Relaxed structures: Ti3SnN

In Ti3SnN, every Ti atom was replaced by Mn or Zr. Each began in the structure of Ti3SnN, and the atoms and the lattice relaxed within its symmetry.

Ti3SnN (Cmcm), relaxed in PBEsol (our DFT code):
{"group": "Cmcm", "cell": {"a": 3.097, "b": 11.274, "c": 8.373}, "sites": [["N", "4a", 0, 0, 0], ["Sn", "4c", 0, 0.2553, 0.25], ["Ti", "4c", 0, 0.0293, 0.75], ["Ti", "8f", 0, 0.3843, 0.5353]]}

Ti3SnN (Cmcm), relaxed in N12 (VASP):
{"group": "Cmcm", "cell": {"a": 3.1, "b": 11.17, "c": 8.384}, "sites": [["N", "4a", 0, 0, 0], ["Sn", "4c", 0, 0.2537, 0.25], ["Ti", "4c", 0, 0.0293, 0.75], ["Ti", "8f", 0, 0.3837, 0.534]]}

Ti3SnN (Cmcm), relaxed in HISS (our DFT code):
{"group": "Cmcm", "cell": {"a": 3.068, "b": 11.308, "c": 8.391}, "sites": [["N", "4a", 0, 0, 0], ["Sn", "4c", 0, 0.2557, 0.25], ["Ti", "4c", 0, 0.0298, 0.75], ["Ti", "8f", 0, 0.3845, 0.5337]]}

Ti3SnN (Cmcm), relaxed in LDA (CP2K):
{"group": "Cmcm", "cell": {"a": 3.078, "b": 11.165, "c": 8.281}, "sites": [["N", "4a", 0, 0, 0], ["Sn", "4c", 0, 0.2554, 0.25], ["Ti", "4c", 0, 0.0301, 0.75], ["Ti", "8f", 0, 0.3841, 0.5362]]}

Mn3SnN (Cmcm), spin-polarized, relaxed in r2SCAN (our DFT code) (doubtful):
{"group": "Cmcm", "cell": {"a": 3.062, "b": 11.9, "c": 7.884}, "sites": [["Mn", "4c", 0, 0.0335, 0.75], ["Mn", "8f", 0, 0.3893, 0.5523], ["N", "4a", 0, 0, 0], ["Sn", "4c", 0, 0.2607, 0.25]]}

Mn3SnN (Cmcm), spin-polarized, relaxed in HSE06 (our DFT code) (doubtful):
{"group": "Cmcm", "cell": {"a": 3.258, "b": 12.383, "c": 8.084}, "sites": [["Mn", "4c", 0, 0.0279, 0.75], ["Mn", "8f", 0, 0.3863, 0.5509], ["N", "4a", 0, 0, 0], ["Sn", "4c", 0, 0.2604, 0.25]]}

Mn3SnN (Cmcm), spin-polarized, relaxed in HISS (our DFT code) (doubtful):
{"group": "Cmcm", "cell": {"a": 3.223, "b": 12.658, "c": 8.139}, "sites": [["Mn", "4c", 0, 0.0278, 0.75], ["Mn", "8f", 0, 0.3883, 0.5511], ["N", "4a", 0, 0, 0], ["Sn", "4c", 0, 0.2609, 0.25]]}

Zr3SnN (Cmcm), relaxed in N12 (VASP):
{"group": "Cmcm", "cell": {"a": 3.43, "b": 11.635, "c": 8.933}, "sites": [["N", "4a", 0, 0, 0], ["Sn", "4c", 0, 0.2512, 0.25], ["Zr", "4c", 0, 0.0417, 0.75], ["Zr", "8f", 0, 0.3777, 0.5399]]}

Zr3SnN (Cmcm), relaxed in HSE06 (our DFT code):
{"group": "Cmcm", "cell": {"a": 3.45, "b": 11.736, "c": 8.964}, "sites": [["N", "4a", 0, 0, 0], ["Sn", "4c", 0, 0.2523, 0.25], ["Zr", "4c", 0, 0.0422, 0.75], ["Zr", "8f", 0, 0.3784, 0.5404]]}

Zr3SnN (Cmcm), relaxed in HISS (our DFT code):
{"group": "Cmcm", "cell": {"a": 3.451, "b": 11.697, "c": 8.94}, "sites": [["N", "4a", 0, 0, 0], ["Sn", "4c", 0, 0.2525, 0.25], ["Zr", "4c", 0, 0.0429, 0.75], ["Zr", "8f", 0, 0.3778, 0.5411]]}

Zr3SnN (Cmcm), relaxed in LDA (CP2K):
{"group": "Cmcm", "cell": {"a": 3.411, "b": 11.576, "c": 8.861}, "sites": [["N", "4a", 0, 0, 0], ["Sn", "4c", 0, 0.2523, 0.25], ["Zr", "4c", 0, 0.0419, 0.75], ["Zr", "8f", 0, 0.378, 0.5408]]}

Zr3SnN (Cmcm), held on the lattice of Ti3SnN, relaxed in PBEsol (our DFT code):
{"group": "Cmcm", "cell": {"a": 3.097, "b": 11.274, "c": 8.373}, "sites": [["N", "4a", 0, 0, 0], ["Sn", "4c", 0, 0.2572, 0.25], ["Zr", "4c", 0, 0.0387, 0.75], ["Zr", "8f", 0, 0.3731, 0.5431]]}

Zr3SnN (Cmcm), held on the lattice of Ti3SnN, relaxed in r2SCAN (our DFT code):
{"group": "Cmcm", "cell": {"a": 3.121, "b": 11.373, "c": 8.423}, "sites": [["N", "4a", 0, 0, 0], ["Sn", "4c", 0, 0.2572, 0.25], ["Zr", "4c", 0, 0.04, 0.75], ["Zr", "8f", 0, 0.3729, 0.544]]}

Zr3SnN (Cmcm), held on the lattice of Ti3SnN, relaxed in HSE06 (our DFT code):
{"group": "Cmcm", "cell": {"a": 3.086, "b": 11.369, "c": 8.402}, "sites": [["N", "4a", 0, 0, 0], ["Sn", "4c", 0, 0.2575, 0.25], ["Zr", "4c", 0, 0.0392, 0.75], ["Zr", "8f", 0, 0.3731, 0.5435]]}

Zr3SnN (Cmcm), held on the lattice of Ti3SnN, relaxed in HISS (our DFT code):
{"group": "Cmcm", "cell": {"a": 3.068, "b": 11.307, "c": 8.393}, "sites": [["N", "4a", 0, 0, 0], ["Sn", "4c", 0, 0.2576, 0.25], ["Zr", "4c", 0, 0.0389, 0.75], ["Zr", "8f", 0, 0.3724, 0.5433]]}
